Relaxed structures: I4/m Ti5Te4(110) on P63mc AlN(11-20)

3 cells of Ti5Te4(110) on 3 of AlN(11-20), with [1-1-1] along [1-101]; the film is strained by +0.9% and −1.3% in the plane and +0.3% along its normal. The learned potential PET-MAD placed the film on the substrate, for up to three pairs of terminations. DFT then relaxed up to 6 Å on each side of the interface, with the rest of the substrate held and the rest of the film rigid, and the same atoms of each slab alone.

The interface (72 Al, 72 N, 24 Te and 30 Ti atoms), relaxed in r2SCAN+rVV10:
198
Lattice="4.9718 5.3721 0 -9.9436 5.3721 0 0 0 44.8" pbc="T T F"
N -4.349 4.478 6.821
N 0.623 4.478 6.821
N -6.837 6.269 6.82
N -1.865 6.269 6.82
N 3.107 6.269 6.82
N -4.349 9.85 6.821
Al -0.103 0.734 6.991
Al -7.559 4.64 6.988
Al -2.587 4.64 6.988
Al 2.385 4.64 6.988
Al -5.074 6.106 6.991
Al -0.103 6.106 6.991
Al -2.484 1.804 8.303
N 0.591 1.79 8.341
Al -4.971 3.568 8.302
N -1.895 3.582 8.339
Al 0.001 3.568 8.302
N 3.077 3.582 8.339
Al -7.456 7.176 8.303
N -4.381 7.162 8.341
Al -2.484 7.176 8.303
N 0.591 7.162 8.341
Al -4.971 8.94 8.302
N -1.895 8.954 8.339
Al -0.009 0.891 9.915
Al -7.466 4.482 9.914
N -4.394 4.468 9.896
Al -2.494 4.482 9.914
N 0.577 4.468 9.896
Al 2.478 4.482 9.914
N -6.881 6.277 9.896
Al -4.981 6.263 9.915
N -1.909 6.277 9.896
Al -0.009 6.263 9.915
N 3.063 6.277 9.896
N -4.394 9.84 9.896
N 0.582 1.79 11.449
N -1.904 3.582 11.448
N 3.068 3.582 11.448
N -4.39 7.162 11.449
N 0.582 7.162 11.449
N -1.904 8.954 11.448
Al -2.494 1.794 11.451
Al -4.98 3.579 11.45
Al -0.009 3.579 11.45
Al -7.466 7.166 11.451
Al -2.494 7.166 11.451
Al -4.98 8.951 11.45
Al -0.008 0.895 12.997
Al -7.466 4.477 12.997
N -4.392 4.477 12.997
Al -2.494 4.477 12.997
N 0.58 4.477 12.997
Al 2.478 4.477 12.997
N -6.878 6.267 12.997
Al -4.98 6.267 12.997
N -1.906 6.267 12.997
Al -0.008 6.267 12.997
N 3.066 6.267 12.997
N -4.392 9.849 12.997
Al -2.494 1.791 14.548
N 0.58 1.791 14.548
Al -4.98 3.581 14.548
N -1.906 3.581 14.548
Al -0.008 3.581 14.548
N 3.066 3.581 14.548
Al -7.466 7.163 14.548
N -4.392 7.163 14.548
Al -2.494 7.163 14.548
N 0.58 7.163 14.548
Al -4.98 8.954 14.548
N -1.906 8.954 14.548
Al -0.008 0.895 16.099
Al -7.466 4.477 16.099
N -4.392 4.477 16.099
Al -2.494 4.477 16.099
N 0.58 4.477 16.099
Al 2.478 4.477 16.099
N -6.878 6.267 16.099
Al -4.98 6.267 16.099
N -1.906 6.267 16.099
Al -0.008 6.267 16.099
N 3.066 6.267 16.099
N -4.392 9.849 16.099
Al -2.494 1.791 17.649
N 0.58 1.791 17.649
Al -4.98 3.581 17.649
N -1.906 3.581 17.649
Al -0.008 3.581 17.649
N 3.066 3.581 17.649
Al -7.466 7.163 17.649
N -4.392 7.163 17.649
Al -2.494 7.163 17.649
N 0.58 7.163 17.649
Al -4.98 8.954 17.649
N -1.906 8.954 17.649
Al -0.002 0.9 19.207
Al -7.465 4.473 19.207
N -4.39 4.473 19.192
Al -2.493 4.478 19.208
N 0.576 4.474 19.215
Al 2.475 4.48 19.193
N -6.881 6.264 19.205
Al -4.981 6.265 19.197
N -1.908 6.27 19.211
Al -0.012 6.266 19.204
N 3.073 6.271 19.19
N -4.39 9.855 19.201
Al -2.494 1.795 20.722
Al -4.976 3.575 20.735
N 3.057 3.584 20.728
N -4.398 7.166 20.734
Al -4.985 8.953 20.738
N 0.582 1.794 20.781
N -1.907 3.592 20.776
Al -0.015 3.585 20.771
N 0.585 7.148 20.755
Al -7.461 7.169 20.75
Al -2.498 7.165 20.764
N -1.904 8.955 20.769
N -4.375 4.518 22.242
N 3.103 6.213 22.238
Al 0.006 0.86 22.322
Al 2.472 4.437 22.317
Al -7.463 4.496 22.331
N -6.894 6.269 22.323
Al -4.973 6.28 22.317
N -1.866 6.289 22.345
N -4.377 9.846 22.306
Al -2.5 4.507 22.354
N 0.56 4.465 22.381
Al 0.015 6.285 22.36
Al -2.487 1.818 23.632
Al -4.963 3.582 23.719
Al -5.068 8.798 23.698
Al -0.135 3.498 23.822
N 3.083 3.511 23.75
Al -7.53 7.234 23.79
N -4.307 7.162 23.767
Al -2.517 7.314 23.77
N 0.702 7.265 23.77
N 0.537 1.761 23.939
N -1.96 3.554 23.889
N -6.806 3.686 23.877
Ti 0.234 1.182 25.935
Ti -3.464 2.955 25.887
Ti -6.386 4.417 25.927
Te 2.58 5.622 26.019
Te -0.982 7.088 26.197
Te -4.175 9.261 26.175
Te -7.181 7.155 26.798
Te -0.608 3.619 26.858
Te -3.986 5.437 26.867
Ti 0.614 5.847 27.996
Ti -2.88 7.689 28.087
Ti -6.138 9.438 28.078
Ti -1.752 1.54 28.439
Ti -5.122 3.319 28.424
Ti -8.372 5.141 28.484
Ti 0.96 2.539 28.849
Ti -2.445 4.269 28.884
Ti -5.731 6.13 28.89
Te -1.238 6.543 30.023
Te 2.068 4.784 30.074
Te -4.583 8.37 30.102
Ti -0.324 0.226 30.688
Ti -3.638 2.017 30.688
Ti -6.953 3.808 30.688
Te -1.029 2.909 30.878
Te -4.343 4.699 30.878
Te -7.658 6.49 30.878
Te 4.116 4.603 33.225
Te 0.801 6.394 33.225
Te -2.513 8.184 33.225
Ti -1.558 1.915 33.415
Ti -4.872 3.706 33.415
Ti -8.186 5.497 33.415
Te 1.033 2.764 34.036
Te -2.282 4.554 34.036
Te -5.596 6.345 34.036
Ti 2.175 4.972 35.227
Ti -1.14 6.763 35.227
Ti -4.454 8.554 35.227
Ti -0.096 0.651 35.593
Ti -3.411 2.441 35.593
Ti -6.725 4.232 35.593
Ti -0.709 3.502 36.089
Ti -4.024 5.292 36.089
Ti -7.338 7.083 36.089
Te 0.425 5.696 37.297
Te -2.89 7.486 37.297
Te -6.204 9.277 37.297
Ti -1.947 1.191 37.564
Ti -5.262 2.982 37.564
Ti -8.576 4.773 37.564
Te 0.63 2.014 38.078
Te -2.684 3.804 38.078
Te -5.999 5.595 38.078

The strained slab of I4/m Ti5Te4(110) alone (24 Te and 30 Ti atoms), relaxed in r2SCAN+rVV10:
54
Lattice="4.9718 5.3721 0 -9.9436 5.3721 0 0 0 25.6" pbc="T T F"
Te 2.462 5.565 6.776
Te -0.852 7.355 6.776
Te -4.167 9.146 6.776
Ti 0.078 1.012 7.311
Ti -3.236 2.803 7.311
Ti -6.551 4.593 7.311
Te -0.647 3.654 7.56
Te -3.961 5.445 7.56
Te -7.276 7.235 7.56
Ti 0.474 5.838 8.745
Ti -2.841 7.629 8.745
Ti -6.155 9.42 8.745
Ti -1.77 1.548 9.249
Ti -5.085 3.338 9.249
Ti -8.399 5.129 9.249
Ti 0.918 2.596 9.624
Ti -2.396 4.387 9.624
Ti -5.711 6.178 9.624
Te 2.063 4.807 10.788
Te -1.252 6.598 10.788
Te -4.566 8.389 10.788
Ti -0.324 0.27 11.436
Ti -3.639 2.061 11.436
Ti -6.953 3.852 11.436
Te -1.029 2.953 11.627
Te -4.344 4.743 11.627
Te -7.659 6.534 11.627
Te 4.115 4.647 13.973
Te 0.801 6.438 13.973
Te -2.514 8.228 13.973
Ti -1.558 1.959 14.163
Ti -4.872 3.75 14.163
Ti -8.187 5.541 14.163
Te 1.032 2.808 14.784
Te -2.282 4.598 14.784
Te -5.597 6.389 14.784
Ti 2.174 5.016 15.975
Ti -1.14 6.807 15.975
Ti -4.455 8.598 15.975
Ti -0.097 0.695 16.341
Ti -3.411 2.485 16.341
Ti -6.726 4.276 16.341
Ti -0.71 3.546 16.837
Ti -4.024 5.336 16.837
Ti -7.339 7.127 16.837
Te 0.424 5.739 18.045
Te -2.89 7.53 18.045
Te -6.205 9.321 18.045
Ti -1.948 1.235 18.313
Ti -5.262 3.026 18.313
Ti -8.577 4.816 18.313
Te 0.63 2.058 18.826
Te -2.685 3.848 18.826
Te -5.999 5.639 18.826
